Relaxed crystal structures

LaPd3Be2 (P6/mmm), relaxed in r2SCAN:
{"group": "P6/mmm", "cell": {"a": 5.527, "c": 3.545}, "sites": [["La", "1a", 0, 0, 0], ["Pd", "3g", 0.5, 0, 0.5], ["Be", "2c", "1/3", "2/3", 0]]}

ThPd3Be2 (P6/mmm), relaxed in r2SCAN:
{"group": "P6/mmm", "cell": {"a": 5.504, "c": 3.511}, "sites": [["Th", "1a", 0, 0, 0], ["Pd", "3g", 0.5, 0, 0.5], ["Be", "2c", "1/3", "2/3", 0]]}

YPd3Be2 (P6/mmm), relaxed in r2SCAN:
{"group": "P6/mmm", "cell": {"a": 5.435, "c": 3.484}, "sites": [["Y", "1a", 0, 0, 0], ["Pd", "3g", 0.5, 0, 0.5], ["Be", "2c", "1/3", "2/3", 0]]}

LaPd3Si2 (P6/mmm), relaxed in r2SCAN:
{"group": "P6/mmm", "cell": {"a": 5.75, "c": 3.718}, "sites": [["La", "1a", 0, 0, 0], ["Pd", "3g", 0.5, 0, 0.5], ["Si", "2c", "1/3", "2/3", 0]]}

PrPd3Be2 (P6/mmm), relaxed in r2SCAN:
{"group": "P6/mmm", "cell": {"a": 5.507, "c": 3.53}, "sites": [["Pr", "1a", 0, 0, 0], ["Pd", "3g", 0.5, 0, 0.5], ["Be", "2c", "1/3", "2/3", 0]]}

CaPd3Be2 (P6/mmm), relaxed in r2SCAN:
{"group": "P6/mmm", "cell": {"a": 5.522, "c": 3.408}, "sites": [["Ca", "1a", 0, 0, 0], ["Pd", "3g", 0.5, 0, 0.5], ["Be", "2c", "1/3", "2/3", 0]]}

AcPd3Be2 (P6/mmm), relaxed in r2SCAN:
{"group": "P6/mmm", "cell": {"a": 5.581, "c": 3.608}, "sites": [["Ac", "1a", 0, 0, 0], ["Pd", "3g", 0.5, 0, 0.5], ["Be", "2c", "1/3", "2/3", 0]]}

PrPd3Be2 (C2/m), relaxed in r2SCAN:
{"group": "C2/m", "cell": {"a": 15.646, "b": 3.983, "c": 9.663, "beta": 108.49}, "sites": [["Pr", "2a", 0, 0, 0], ["Pr", "4i", 0.1613, 0, 0.7063], ["Pd", "2d", 0, 0.5, 0.5], ["Pd", "4i", 0.0442, 0, 0.3397], ["Pd", "4i", 0.2236, 0, 0.3945], ["Pd", "4i", 0.3272, 0, 0.0444], ["Pd", "4i", 0.3753, 0, 0.7996], ["Be", "4i", 0.1968, 0, 0.1194], ["Be", "4i", 0.3636, 0, 0.5664], ["Be", "4i", 0.479, 0, 0.2391]]}

PrPd3Be2 (Pnma), relaxed in r2SCAN:
{"group": "Pnma", "cell": {"a": 6.341, "b": 4.111, "c": 14.588}, "sites": [["Pr", "4c", -0.0272, 0.25, 0.1721], ["Pd", "4c", 0.1407, 0.25, 0.9742], ["Pd", "4c", 0.2076, 0.25, 0.7055], ["Pd", "4c", 0.5078, 0.25, 0.0759], ["Be", "4c", 0.2393, 0.25, 0.5436], ["Be", "4c", 0.3928, 0.25, 0.8597]]}
